Relaxed crystal structures

LiAuBr4 (C2/c), relaxed in HSE06+D3:
{"group": "C2/c", "cell": {"a": 13.199, "b": 3.972, "c": 13.132, "beta": 116.01}, "sites": [["Li", "4e", 0, 0.4422, 0.25], ["Au", "4a", 0, 0, 0], ["Br", "8f", 0.1157, 0.0416, 0.8982], ["Br", "8f", 0.1394, 0.3289, 0.1555]]}

Li3AuS2 (Ibam), relaxed in HSE06+D3:
{"group": "Ibam", "cell": {"a": 5.599, "b": 10.997, "c": 6.129}, "sites": [["Li", "4b", 0.5, 0, 0.25], ["Li", "8g", 0, 0.2258, 0.25], ["Au", "4c", 0, 0, 0], ["S", "8j", 0.3007, 0.1429, 0]]}

LiAuS (Fddd), relaxed in HSE06+D3:
{"group": "Fddd", "origin": 2, "cell": {"a": 8.701, "b": 8.873, "c": 10.985}, "sites": [["Li", "16g", 0.125, 0.125, 0.7726], ["Au", "16c", 0, 0, 0], ["S", "16f", 0.125, 0.8311, 0.125]]}

LiAuCl2 (R-3m), relaxed in HSE06+D3:
{"group": "R-3m", "cell": {"a": 3.604, "c": 21.663}, "sites": [["Li", "3a", 0, 0, 0], ["Au", "3b", 0, 0, 0.5], ["Cl", "6c", 0, 0, 0.3948]]}

NaAuCl2 (C2/m), relaxed in HSE06+D3:
{"group": "C2/m", "cell": {"a": 7.127, "b": 3.887, "c": 7.218, "beta": 83.1}, "sites": [["Na", "2a", 0, 0, 0], ["Au", "2d", 0, 0.5, 0.5], ["Cl", "4i", 0.6481, 0, 0.2026]]}

LiAuS2 (C2/m), relaxed in HSE06+D3:
{"group": "C2/m", "cell": {"a": 6.28, "b": 4.463, "c": 5.539, "beta": 107.94}, "sites": [["Li", "2a", 0, 0, 0], ["Au", "2d", 0, 0.5, 0.5], ["S", "4i", 0.6415, 0, 0.1637]]}

LiAuCl2 (R-3m), relaxed in r2SCAN+rVV10:
{"group": "R-3m", "cell": {"a": 3.611, "c": 21.859}, "sites": [["Li", "3a", 0, 0, 0], ["Au", "3b", 0, 0, 0.5], ["Cl", "6c", 0, 0, 0.3953]]}

LiAu2TaS4 (P2/m), relaxed in HSE06+D3:
{"group": "P2/m", "cell": {"a": 6.175, "b": 3.404, "c": 7.498, "beta": 103.94}, "sites": [["Li", "1a", 0, 0, 0], ["Ta", "1e", 0.5, 0.5, 0], ["Au", "1f", 0, 0.5, 0.5], ["Au", "1g", 0.5, 0, 0.5], ["S", "2m", 0.3739, 0, 0.1883], ["S", "2n", 0.867, 0.5, 0.1893]]}
